Relaxed crystal structures

ScTa5C6 (C2/m), relaxed in r2SCAN:
{"group": "C2/m", "cell": {"a": 5.483, "b": 9.494, "c": 5.488, "beta": 109.48}, "sites": [["Sc", "2a", 0, 0, 0], ["Ta", "4g", 0, 0.334, 0], ["Ta", "2d", 0, 0.5, 0.5], ["Ta", "4h", 0, 0.1633, 0.5], ["C", "4i", 0.7471, 0, 0.2505], ["C", "8j", 0.2533, 0.1684, 0.2548]]}

LuTa5C6 (C2/m), relaxed in r2SCAN:
{"group": "C2/m", "cell": {"a": 5.524, "b": 9.56, "c": 5.528, "beta": 109.49}, "sites": [["Lu", "2a", 0, 0, 0], ["Ta", "4g", 0, 0.334, 0], ["Ta", "2d", 0, 0.5, 0.5], ["Ta", "4h", 0, 0.1642, 0.5], ["C", "4i", 0.7434, 0, 0.2531], ["C", "8j", 0.2565, 0.1705, 0.2578]]}

Ta5AlC6 (C2/m), relaxed in r2SCAN:
{"group": "C2/m", "cell": {"a": 5.426, "b": 9.395, "c": 5.425, "beta": 109.5}, "sites": [["Al", "2a", 0, 0, 0], ["Ta", "4g", 0, 0.334, 0], ["Ta", "2d", 0, 0.5, 0.5], ["Ta", "4h", 0, 0.1634, 0.5], ["C", "4i", 0.7561, 0, 0.2432], ["C", "8j", 0.2455, 0.1631, 0.2476]]}

Ta7B2C6 (P-3m1), relaxed in r2SCAN:
{"group": "P-3m1", "cell": {"a": 3.137, "c": 18.845}, "sites": [["Ta", "1a", 0, 0, 0], ["Ta", "2d", "1/3", "2/3", 0.1376], ["Ta", "2d", "1/3", "2/3", 0.7266], ["Ta", "2c", 0, 0, 0.4133], ["C", "2d", "1/3", "2/3", 0.9316], ["C", "2c", 0, 0, 0.2066], ["C", "2d", "1/3", "2/3", 0.343], ["B", "2d", "1/3", "2/3", 0.5006]]}

Ta7B2C6 (P-3m1), relaxed in revTPSS:
{"group": "P-3m1", "cell": {"a": 3.126, "c": 18.79}, "sites": [["Ta", "1a", 0, 0, 0], ["Ta", "2d", "1/3", "2/3", 0.1373], ["Ta", "2d", "1/3", "2/3", 0.7265], ["Ta", "2c", 0, 0, 0.4132], ["C", "2d", "1/3", "2/3", 0.9316], ["C", "2c", 0, 0, 0.2065], ["C", "2d", "1/3", "2/3", 0.3431], ["B", "2d", "1/3", "2/3", 0.5005]]}

HfTa16B4C15 (P-3m1), relaxed in r2SCAN:
{"group": "P-3m1", "cell": {"a": 3.146, "c": 45.521}, "sites": [["Hf", "1a", 0, 0, 0], ["B", "2d", "1/3", "2/3", 0.038], ["Ta", "2c", 0, 0, 0.0743], ["Ta", "2d", "1/3", "2/3", 0.1319], ["Ta", "2d", "1/3", "2/3", 0.812], ["Ta", "2c", 0, 0, 0.245], ["Ta", "2d", "1/3", "2/3", 0.3013], ["Ta", "2d", "1/3", "2/3", 0.6415], ["Ta", "2c", 0, 0, 0.4147], ["Ta", "2d", "1/3", "2/3", 0.4719], ["B", "2d", "1/3", "2/3", 0.9624], ["C", "2d", "1/3", "2/3", 0.8969], ["C", "2c", 0, 0, 0.1595], ["C", "2d", "1/3", "2/3", 0.2166], ["C", "2d", "1/3", "2/3", 0.7268], ["C", "2c", 0, 0, 0.3299], ["C", "2d", "1/3", "2/3", 0.3866], ["C", "2d", "1/3", "2/3", 0.5567], ["C", "1b", 0, 0, 0.5]]}

Ta10MoB4C9 (P-3m1), relaxed in r2SCAN:
{"group": "P-3m1", "cell": {"a": 3.136, "c": 29.752}, "sites": [["Mo", "1a", 0, 0, 0], ["B", "2d", "1/3", "2/3", 0.0538], ["B", "2d", "1/3", "2/3", 0.9465], ["Ta", "2c", 0, 0, 0.1076], ["Ta", "2d", "1/3", "2/3", 0.1969], ["Ta", "2d", "1/3", "2/3", 0.7181], ["Ta", "2c", 0, 0, 0.3702], ["Ta", "2d", "1/3", "2/3", 0.456], ["C", "2d", "1/3", "2/3", 0.848], ["C", "2c", 0, 0, 0.2389], ["C", "2d", "1/3", "2/3", 0.3263], ["C", "2d", "1/3", "2/3", 0.587], ["C", "1b", 0, 0, 0.5]]}

Ta3BC2 (Cmcm), relaxed in revTPSS:
{"group": "Cmcm", "cell": {"a": 3.171, "b": 26.876, "c": 3.128}, "sites": [["Ta", "4c", 0, 0.0481, 0.25], ["Ta", "4c", 0, 0.2072, 0.25], ["Ta", "4c", 0, 0.3732, 0.25], ["C", "4c", 0, 0.1274, 0.25], ["C", "4c", 0, 0.2915, 0.25], ["B", "4c", 0, 0.4819, 0.25]]}

Ta13VB4C12 (P-3m1), relaxed in r2SCAN:
{"group": "P-3m1", "cell": {"a": 3.132, "c": 37.35}, "sites": [["V", "1a", 0, 0, 0], ["B", "2d", "1/3", "2/3", 0.0394], ["B", "2d", "1/3", "2/3", 0.9607], ["Ta", "2c", 0, 0, 0.083], ["Ta", "2d", "1/3", "2/3", 0.154], ["Ta", "2d", "1/3", "2/3", 0.7778], ["Ta", "2c", 0, 0, 0.2922], ["Ta", "2d", "1/3", "2/3", 0.3611], ["Ta", "2d", "1/3", "2/3", 0.5692], ["Ta", "1b", 0, 0, 0.5], ["C", "2d", "1/3", "2/3", 0.8814], ["C", "2c", 0, 0, 0.1876], ["C", "2d", "1/3", "2/3", 0.2574], ["C", "2d", "1/3", "2/3", 0.6734], ["C", "2c", 0, 0, 0.396], ["C", "2d", "1/3", "2/3", 0.4653]]}

Ta7B2C6 (P-3m1), relaxed in r2SCAN:
{"group": "P-3m1", "cell": {"a": 3.14, "c": 37.619}, "sites": [["Ta", "1a", 0, 0, 0], ["B", "2d", "1/3", "2/3", 0.0433], ["B", "2d", "1/3", "2/3", 0.9566], ["Ta", "2c", 0, 0, 0.0866], ["Ta", "2d", "1/3", "2/3", 0.1572], ["Ta", "2d", "1/3", "2/3", 0.7754], ["Ta", "2c", 0, 0, 0.2941], ["Ta", "2d", "1/3", "2/3", 0.3623], ["Ta", "2d", "1/3", "2/3", 0.5686], ["Ta", "1b", 0, 0, 0.5], ["C", "2d", "1/3", "2/3", 0.8782], ["C", "2c", 0, 0, 0.1904], ["C", "2d", "1/3", "2/3", 0.2595], ["C", "2d", "1/3", "2/3", 0.6719], ["C", "2c", 0, 0, 0.3969], ["C", "2d", "1/3", "2/3", 0.4656]]}

Ta7B2C6 (Immm), relaxed in r2SCAN:
{"group": "Immm", "cell": {"a": 3.187, "b": 32.28, "c": 3.096}, "sites": [["Ta", "2c", 0.5, 0.5, 0], ["Ta", "4g", 0, 0.0806, 0], ["Ta", "4g", 0, 0.2146, 0], ["Ta", "4g", 0, 0.3518, 0], ["C", "4g", 0, 0.1472, 0], ["C", "4g", 0, 0.2846, 0], ["C", "4g", 0, 0.4451, 0], ["B", "4h", 0, 0.4723, 0.5]]}

Ta7B2C6 (P63/mmc), relaxed in r2SCAN:
{"group": "P6_3/mmc", "cell": {"a": 3.134, "c": 37.746}, "sites": [["Ta", "2a", 0, 0, 0], ["Ta", "4f", "1/3", "2/3", 0.0687], ["Ta", "4f", "1/3", "2/3", 0.6363], ["Ta", "4e", 0, 0, 0.2065], ["C", "4f", "1/3", "2/3", 0.5342], ["C", "4e", 0, 0, 0.1032], ["C", "4f", "1/3", "2/3", 0.1715], ["B", "2c", "1/3", "2/3", 0.25], ["B", "2d", "1/3", "2/3", 0.75]]}
